Relaxed structures: P6/mmm YGa2(10-11) on P63/mmc Cd(0001)

4 cells of YGa2(10-11) on 12 of Cd(0001), with [11-2-3] along [11-20]; the film is strained by +1.9% and −0.5% in the plane and −0.2% along its normal. The learned potential PET-MAD placed the film on the substrate, for up to three pairs of terminations. DFT then relaxed up to 6 Å on each side of the interface, with the rest of the substrate held and the rest of the film rigid, and the same atoms of each slab alone.

The interface (60 Cd, 40 Ga and 20 Y atoms), relaxed in r2SCAN+rVV10:
120
Lattice="-5.9618 0 0 0 -15.4892 0 0 0 38.4" pbc="T T F"
Cd -4.476 -14.629 6.799
Cd -1.495 -14.629 6.799
Cd -2.986 -12.048 6.799
Cd -0.005 -12.048 6.799
Cd -4.476 -9.466 6.799
Cd -1.495 -9.466 6.799
Cd -2.986 -6.885 6.799
Cd -0.005 -6.885 6.799
Cd -4.476 -4.303 6.799
Cd -1.495 -4.303 6.799
Cd -2.986 -1.722 6.799
Cd -0.005 -1.722 6.799
Cd -2.984 -13.767 9.611
Cd -0.003 -13.767 9.611
Cd -4.474 -11.186 9.611
Cd -1.493 -11.186 9.611
Cd -2.984 -8.604 9.611
Cd -0.003 -8.604 9.611
Cd -4.474 -6.022 9.611
Cd -1.493 -6.022 9.611
Cd -2.984 -3.441 9.611
Cd -0.003 -3.441 9.611
Cd -4.474 -0.859 9.611
Cd -1.493 -0.859 9.611
Cd -4.471 -14.629 12.333
Cd -1.49 -14.629 12.333
Cd -2.981 -12.047 12.333
Cd 0 -12.047 12.333
Cd -4.471 -9.466 12.333
Cd -1.49 -9.466 12.333
Cd -2.981 -6.884 12.333
Cd 0 -6.884 12.333
Cd -4.471 -4.303 12.333
Cd -1.49 -4.303 12.333
Cd -2.981 -1.721 12.333
Cd 0 -1.721 12.333
Cd -2.879 -13.701 14.942
Cd -4.462 -0.912 14.924
Cd -5.896 -13.733 14.97
Cd -4.439 -11.171 15.027
Cd -3.003 -8.613 15.041
Cd -4.576 -5.982 15.02
Cd -1.601 -5.953 15.008
Cd -0.08 -3.391 14.998
Cd -0.023 -8.62 15.12
Cd -1.485 -0.84 15.146
Cd -1.398 -11.169 15.323
Cd -3.029 -3.433 15.474
Cd -4.141 -14.691 17.346
Cd -0.422 -6.949 17.615
Cd -1.139 -14.657 17.729
Cd -2.922 -12.139 17.703
Cd -3.428 -6.968 17.655
Cd -5.031 -4.322 17.683
Cd -1.862 -9.471 17.921
Cd -2.373 -1.758 17.895
Cd -4.778 -9.503 17.951
Cd -5.446 -1.576 18.104
Cd -5.801 -12.179 18.43
Cd -2.098 -4.557 18.358
Ga -2.201 -13.547 20.138
Ga -5.15 -5.865 20.094
Ga -0.623 -9.751 20.271
Ga -3.749 -1.97 20.288
Y -4.956 -14.752 20.547
Y -3.441 -10.909 20.64
Y -1.904 -7.061 20.607
Y -0.454 -3.199 20.659
Ga -1.917 -0.412 20.835
Ga -4.824 -8.165 20.87
Ga -3.386 -4.315 20.927
Ga -0.478 -12.04 21.114
Ga -3.438 -8.691 22.815
Ga -1.949 -4.829 22.841
Ga -0.499 -0.94 22.793
Ga -4.877 -12.595 22.853
Y -4.89 -5.952 23.229
Y -1.913 -13.701 23.257
Y -0.405 -9.81 23.282
Y -3.403 -2.085 23.258
Ga -4.892 -14.832 23.705
Ga -3.367 -10.93 23.704
Ga -1.882 -7.072 23.694
Ga -0.39 -3.189 23.692
Ga -3.392 -15.354 25.519
Ga -1.902 -11.482 25.519
Ga -0.411 -7.61 25.519
Ga -4.883 -3.738 25.519
Y -4.878 -12.594 25.972
Y -3.388 -8.722 25.972
Y -1.897 -4.849 25.972
Y -0.407 -0.977 25.972
Ga -1.889 -13.707 26.427
Ga -0.398 -9.835 26.427
Ga -4.87 -5.963 26.427
Ga -3.379 -2.091 26.427
Ga -0.391 -14.257 28.226
Ga -4.862 -10.385 28.226
Ga -3.371 -6.512 28.226
Ga -1.881 -2.64 28.226
Y -3.388 -15.36 28.636
Y -1.897 -11.488 28.636
Y -0.407 -7.615 28.636
Y -4.878 -3.743 28.636
Ga -4.774 -12.637 29.122
Ga -3.284 -8.765 29.122
Ga -1.793 -4.892 29.122
Ga -0.303 -1.02 29.122
Ga -3.311 -13.169 31.084
Ga -1.82 -9.297 31.084
Ga -0.33 -5.425 31.084
Ga -4.801 -1.552 31.084
Y -0.296 -14.298 31.31
Y -4.767 -10.426 31.31
Y -3.277 -6.554 31.31
Y -1.787 -2.681 31.31
Ga -1.472 -11.646 31.705
Ga -5.943 -7.774 31.705
Ga -4.453 -3.902 31.705
Ga -2.962 -0.029 31.705

The strained slab of P6/mmm YGa2(10-11) alone (40 Ga and 20 Y atoms), relaxed in r2SCAN+rVV10:
60
Lattice="-5.9618 0 0 0 -15.4892 0 0 0 25.6" pbc="T T F"
Ga -2.262 -13.555 7.032
Ga -0.772 -9.683 7.032
Ga -5.243 -5.811 7.032
Ga -3.752 -1.938 7.032
Y -4.94 -14.761 7.44
Y -3.449 -10.889 7.44
Y -1.959 -7.016 7.44
Y -0.468 -3.144 7.44
Ga -0.472 -12.014 7.716
Ga -4.944 -8.142 7.716
Ga -3.454 -4.269 7.716
Ga -1.963 -0.397 7.716
Ga -4.898 -12.567 9.593
Ga -3.407 -8.695 9.592
Ga -1.917 -4.822 9.592
Ga -0.426 -0.95 9.592
Y -1.889 -13.686 10.122
Y -0.399 -9.813 10.122
Y -4.87 -5.941 10.122
Y -3.38 -2.069 10.122
Ga -4.949 -14.766 10.592
Ga -3.459 -10.894 10.592
Ga -1.969 -7.022 10.592
Ga -0.479 -3.149 10.593
Ga -3.401 -15.334 12.348
Ga -1.911 -11.462 12.348
Ga -0.42 -7.59 12.348
Ga -4.891 -3.717 12.348
Y -4.887 -12.574 12.801
Y -3.396 -8.701 12.801
Y -1.906 -4.829 12.801
Y -0.415 -0.957 12.801
Ga -1.897 -13.687 13.257
Ga -0.407 -9.815 13.257
Ga -4.878 -5.942 13.257
Ga -3.388 -2.07 13.257
Ga -0.399 -14.237 15.055
Ga -4.87 -10.364 15.055
Ga -3.38 -6.492 15.055
Ga -1.89 -2.62 15.055
Y -3.397 -15.339 15.465
Y -1.906 -11.467 15.465
Y -0.416 -7.595 15.465
Y -4.887 -3.723 15.465
Ga -4.783 -12.617 15.952
Ga -3.292 -8.744 15.952
Ga -1.802 -4.872 15.952
Ga -0.312 -1 15.952
Ga -3.319 -13.149 17.913
Ga -1.829 -9.277 17.913
Ga -0.339 -5.404 17.913
Ga -4.81 -1.532 17.913
Y -0.305 -14.278 18.139
Y -4.776 -10.406 18.139
Y -3.286 -6.533 18.139
Y -1.795 -2.661 18.139
Ga -1.481 -11.626 18.535
Ga -5.952 -7.754 18.535
Ga -4.462 -3.881 18.535
Ga -2.971 -0.009 18.535
